Relaxed structures: InAs/AlSb on InAs0.75P0.25(110)

Each layer is strained to the substrate's lattice, and an alloy is one quasirandom cell.

Bulk AlSb, strained in its (110) plane (AlSb), relaxed in r2SCAN+rVV10:
{"group": "Imm2", "cell": {"a": 4.268, "b": 4.421, "c": 6.036}, "sites": [["Al", "2a", 0, 0, 0.003], ["Sb", "2b", 0, 0.5, 0.247]]}

A superlattice of the two layers (8 Al, 8 As, 8 In and 8 Sb atoms), relaxed in r2SCAN:
32
Lattice="4.2681 0 0 0 6.036 0 0 0 35.0041" pbc="T T T"
As 2.134 4.42 1.032
In 0 5.95 1.094
In 2.134 2.924 3.211
As 0 1.4 3.257
As 2.134 4.418 5.386
In 0 5.946 5.423
As 0 1.404 7.588
In 2.134 2.932 7.562
As 2.134 4.422 9.733
In 0 5.95 9.759
As 0 1.4 11.935
In 2.134 2.928 11.898
As 2.134 4.418 14.064
In 0 5.942 14.11
In 2.134 2.932 16.227
As 0 1.402 16.289
Al 0 0.121 18.372
Sb 2.134 4.62 18.471
Sb 0 1.586 20.606
Al 2.134 3.133 20.662
Al 0 0.114 22.826
Sb 2.134 4.606 22.866
Sb 0 1.585 25.043
Al 2.134 3.129 25.072
Al 0 0.111 27.254
Sb 2.134 4.603 27.283
Sb 0 1.588 29.459
Al 2.134 3.132 29.499
Al 0 0.115 31.664
Sb 2.134 4.604 31.72
Sb 0 1.602 33.854
Al 2.134 3.14 33.953
